Relaxed structures from a DFT study of SiH3OC(CH3)(CHC(CH3)(O)) adsorbed on Si-terminated MnP-type RhSi(011) (axes b < a < c)

They can include metastable forms and reference structures, such as a clean host or a free molecule. Learned potentials proposed many of the starting structures, and made any amorphous part.

A slab (C5H10O2Rh48Si49), relaxed in rev-vdW-DF2 with the first 48 atoms held:
114
Lattice="13.2151 0 0 -5.5688 11.9845 0 0 0 25" pbc="T T F"
Si 12.645 1.027 6
Si 5.431 1.414 6
Si 7.949 4.023 6
Si 0.735 4.41 6
Si 3.253 7.019 6
Si 9.255 7.406 6
Si -1.443 10.016 6
Si 4.559 10.403 6
Rh 10.353 0.718 6.726
Rh 1.421 2.201 6.726
Rh 5.657 3.714 6.726
Rh 9.94 5.197 6.726
Rh 0.961 6.71 6.726
Rh 5.244 8.194 6.726
Rh -3.735 9.707 6.726
Rh 0.548 11.19 6.726
Rh 3.475 0.243 6.992
Rh 7.711 1.756 6.992
Rh -1.221 3.239 6.992
Rh 3.015 4.752 6.992
Rh 7.298 6.235 6.992
Rh -1.681 7.748 6.992
Rh 2.602 9.231 6.992
Rh 6.838 10.744 6.992
Si 3.701 2.543 7.718
Si 9.702 2.93 7.718
Si -0.995 5.539 7.718
Si 5.006 5.926 7.718
Si 7.524 8.535 7.718
Si 0.31 8.922 7.718
Si 2.828 11.531 7.718
Si -4.386 11.918 7.718
Si 0.161 2.173 8.795
Si 6.162 2.559 8.795
Si 8.68 5.169 8.795
Si 1.466 5.556 8.795
Si 3.984 8.165 8.795
Si -3.23 8.552 8.795
Si -0.712 11.161 8.795
Si 5.289 11.548 8.795
Rh 6.848 0.35 9.521
Rh 11.084 1.863 9.521
Rh 2.152 3.346 9.521
Rh 6.388 4.859 9.521
Rh -2.544 6.343 9.521
Rh 1.692 7.856 9.521
Rh 5.975 9.339 9.521
Rh -3.004 10.852 9.521
Rh 4.22 1.38 9.718
Rh 8.441 2.926 9.729
Rh -0.473 4.39 9.736
Rh 3.741 5.925 9.691
Rh 8.045 7.387 9.718
Rh -0.95 8.916 9.732
Rh 3.354 10.382 9.733
Rh 7.571 11.908 9.733
Si 4.426 3.717 10.427
Si 9.135 0.709 10.469
Si 1.927 1.091 10.513
Si 10.43 4.081 10.519
Si -0.267 6.699 10.471
Si 5.744 7.072 10.486
Si 8.252 9.694 10.491
Si 1.062 10.063 10.482
Si 5.606 0.426 11.646
Si 11.73 0.797 11.674
Si 0.971 3.438 11.712
Si 6.975 3.813 11.679
Si 9.432 6.462 11.652
Si 2.336 6.786 11.653
Si 4.759 9.431 11.685
Si -2.385 9.802 11.676
Rh 3.045 4.577 12.142
Rh 7.713 1.578 12.217
Rh 7.136 6.157 12.212
Rh 3.299 0.184 12.273
Rh -1.375 3.179 12.27
Rh -1.674 7.577 12.254
Rh 2.455 9.157 12.265
Rh 6.844 10.561 12.271
Rh 5.003 2.59 12.354
Rh 0.73 1.194 12.523
Rh 0.337 5.634 12.486
Rh 4.545 7.12 12.505
Rh 8.845 8.636 12.51
Rh -0.147 10.154 12.507
Rh 4.151 11.631 12.49
Rh 9.227 4.184 12.608
Si 9.944 1.953 13.03
Si -1.956 5.355 13.03
Si 0.56 7.935 13.03
Si 1.854 11.337 13.037
Si 6.537 8.296 13.076
Si -4.145 10.956 13.073
Si 2.773 2.401 13.285
Si 5.216 4.857 13.269
H 8.451 4.512 14.461
H 5.199 2.204 15.039
O 2.835 2.665 14.958
H 6.88 2.769 15.032
H 0.871 4.516 15.114
C 5.402 4.376 15.183
C 5.883 2.953 15.462
C 2.883 3.927 15.531
C 4.016 4.657 15.674
Si 7.956 5.205 15.744
O 6.306 5.33 15.798
H 8.511 6.583 15.785
C 1.542 4.4 15.987
H 3.899 5.64 16.137
H 1.607 5.362 16.51
H 5.92 2.793 16.553
H 1.077 3.652 16.649
H 8.485 4.377 16.87

A slab (C5H10O2Rh48Si49), relaxed in rev-vdW-DF2 with the first 48 atoms held:
114
Lattice="13.2151 0 0 -5.5688 11.9845 0 0 0 25" pbc="T T F"
Si 12.645 1.027 6
Si 5.431 1.414 6
Si 7.949 4.023 6
Si 0.735 4.41 6
Si 3.253 7.019 6
Si 9.255 7.406 6
Si -1.443 10.016 6
Si 4.559 10.403 6
Rh 10.353 0.718 6.726
Rh 1.421 2.201 6.726
Rh 5.657 3.714 6.726
Rh 9.94 5.197 6.726
Rh 0.961 6.71 6.726
Rh 5.244 8.194 6.726
Rh -3.735 9.707 6.726
Rh 0.548 11.19 6.726
Rh 3.475 0.243 6.992
Rh 7.711 1.756 6.992
Rh -1.221 3.239 6.992
Rh 3.015 4.752 6.992
Rh 7.298 6.235 6.992
Rh -1.681 7.748 6.992
Rh 2.602 9.231 6.992
Rh 6.838 10.744 6.992
Si 3.701 2.543 7.718
Si 9.702 2.93 7.718
Si -0.995 5.539 7.718
Si 5.006 5.926 7.718
Si 7.524 8.535 7.718
Si 0.31 8.922 7.718
Si 2.828 11.531 7.718
Si -4.386 11.918 7.718
Si 0.161 2.173 8.795
Si 6.162 2.559 8.795
Si 8.68 5.169 8.795
Si 1.466 5.556 8.795
Si 3.984 8.165 8.795
Si -3.23 8.552 8.795
Si -0.712 11.161 8.795
Si 5.289 11.548 8.795
Rh 6.848 0.35 9.521
Rh 11.084 1.863 9.521
Rh 2.152 3.346 9.521
Rh 6.388 4.859 9.521
Rh -2.544 6.343 9.521
Rh 1.692 7.856 9.521
Rh 5.975 9.339 9.521
Rh -3.004 10.852 9.521
Rh 4.223 1.395 9.732
Rh 8.441 2.92 9.729
Rh -0.472 4.389 9.726
Rh 3.746 5.917 9.735
Rh 8.05 7.389 9.733
Rh -0.95 8.915 9.721
Rh 3.35 10.384 9.733
Rh 7.569 11.909 9.734
Si 9.127 0.709 10.486
Si 1.931 1.083 10.483
Si 4.426 3.705 10.481
Si 10.454 4.084 10.479
Si -0.273 6.703 10.463
Si 5.758 7.077 10.48
Si 8.253 9.697 10.48
Si 1.057 10.071 10.485
Si 5.621 0.468 11.665
Si 11.708 0.802 11.665
Si 0.919 3.465 11.661
Si 7.011 3.789 11.658
Si 9.47 6.436 11.695
Si 2.315 6.791 11.668
Si 4.745 9.46 11.666
Si -2.375 9.789 11.66
Rh -1.682 7.58 12.221
Rh 3.32 0.173 12.271
Rh 7.715 1.58 12.265
Rh -1.386 3.167 12.252
Rh 3.014 4.581 12.271
Rh 7.149 6.163 12.262
Rh 2.446 9.158 12.27
Rh 6.843 10.573 12.266
Rh 0.721 1.173 12.508
Rh 5.018 2.644 12.502
Rh 9.236 4.157 12.469
Rh 0.303 5.628 12.47
Rh 4.546 7.164 12.502
Rh 8.846 8.631 12.499
Rh -0.15 10.164 12.508
Rh 4.152 11.635 12.507
Si 2.718 2.351 13.045
Si 5.252 4.949 13.025
Si 0.532 7.933 13.019
Si 6.545 8.339 13.037
Si -4.145 10.939 13.041
Si 1.847 11.335 13.046
Si 9.945 1.962 13.056
Si -1.991 5.333 13.219
H -0.185 3.115 14.702
O -2.151 5.488 14.968
H -2.074 8.145 15.057
H 2.785 6.764 15.19
C -1.43 6.276 15.743
C -0.223 3.396 15.781
C 0.473 4.681 16.004
C -2.028 7.599 16.03
H -1.283 3.444 16.053
C -0.132 5.939 16.126
O 1.785 4.551 16.186
H 4.248 5.019 16.185
H 0.297 2.603 16.335
Si 2.975 5.771 16.279
H -3.072 7.484 16.355
H 0.456 6.74 16.583
H -1.457 8.188 16.758
H 2.827 6.414 17.618
